Relaxed structures: P42/mnm GeO2(100) on P21212 As2SO6(001)

4 cells of GeO2(100) on 1 of As2SO6(001), with [010] along [100]; the film is strained by +4.9% and −0.2% in the plane and −2.2% along its normal. The learned potential PET-MAD placed the film on the substrate, for up to three pairs of terminations. DFT then relaxed up to 6 Å on each side of the interface, with the rest of the substrate held and the rest of the film rigid, and the same atoms of each slab alone.

The strained slab of P42/mnm GeO2(100) alone (32 Ge and 64 O atoms), relaxed in r2SCAN+rVV10:
96
Lattice="4.6138 0 0 0 11.4766 0 0 0 30.24" pbc="T T F"
O 2.36 0.237 6.635
O 2.361 3.108 6.637
O 2.36 5.979 6.636
O 2.361 8.847 6.634
Ge 2.85 1.672 7.617
Ge 2.85 4.544 7.618
Ge 2.85 7.413 7.618
Ge 2.85 10.28 7.618
O 3.922 0.239 8.419
O 3.923 3.108 8.417
O 3.922 5.979 8.419
O 3.925 8.847 8.417
O 1.516 1.674 8.89
O 1.517 4.542 8.891
O 1.515 7.411 8.89
O 1.516 10.281 8.891
Ge 0.626 0.239 9.749
Ge 0.627 3.108 9.75
Ge 0.627 5.977 9.749
Ge 0.626 8.847 9.749
O 4.415 1.674 10.636
O 4.414 4.543 10.634
O 4.413 7.411 10.632
O 4.412 10.282 10.63
O 2.111 0.239 11.007
O 2.112 3.108 11.008
O 2.112 5.976 11.006
O 2.108 8.846 11.01
Ge 2.944 1.672 11.893
Ge 2.944 4.541 11.893
Ge 2.944 7.41 11.893
Ge 2.944 10.28 11.893
O 3.783 0.241 12.777
O 3.783 3.11 12.777
O 3.783 5.979 12.777
O 3.783 8.848 12.777
O 1.476 1.676 13.162
O 1.476 4.546 13.162
O 1.476 7.415 13.162
O 1.476 10.284 13.162
Ge 0.637 0.237 14.045
Ge 0.637 3.106 14.045
Ge 0.637 5.976 14.045
Ge 0.637 8.845 14.045
O 4.413 1.669 14.928
O 4.413 4.538 14.928
O 4.413 7.408 14.928
O 4.413 10.277 14.928
O 2.105 0.235 15.314
O 2.105 3.105 15.314
O 2.105 5.974 15.314
O 2.105 8.843 15.314
Ge 2.944 1.672 16.195
Ge 2.944 4.541 16.195
Ge 2.944 7.41 16.195
Ge 2.944 10.28 16.195
O 3.783 0.241 17.079
O 3.783 3.11 17.079
O 3.783 5.979 17.079
O 3.783 8.848 17.079
O 1.476 1.676 17.464
O 1.476 4.546 17.464
O 1.476 7.415 17.464
O 1.476 10.284 17.464
Ge 0.637 0.237 18.347
Ge 0.637 3.106 18.347
Ge 0.637 5.976 18.347
Ge 0.637 8.845 18.347
O 4.421 1.673 19.236
O 4.421 4.542 19.236
O 4.421 7.411 19.236
O 4.421 10.28 19.236
O 2.115 0.238 19.613
O 2.115 3.108 19.613
O 2.115 5.977 19.613
O 2.115 8.846 19.613
Ge 2.938 1.672 20.496
Ge 2.938 4.541 20.496
Ge 2.938 7.41 20.496
Ge 2.938 10.28 20.496
O 3.831 0.238 21.356
O 3.831 3.107 21.356
O 3.831 5.976 21.356
O 3.831 8.845 21.356
O 1.623 1.673 21.833
O 1.623 4.542 21.833
O 1.623 7.411 21.833
O 1.623 10.28 21.833
Ge 0.552 0.236 22.633
Ge 0.552 3.105 22.633
Ge 0.552 5.974 22.633
Ge 0.552 8.844 22.633
O 0.066 1.671 23.62
O 0.066 4.54 23.62
O 0.066 7.409 23.62
O 0.066 10.278 23.62
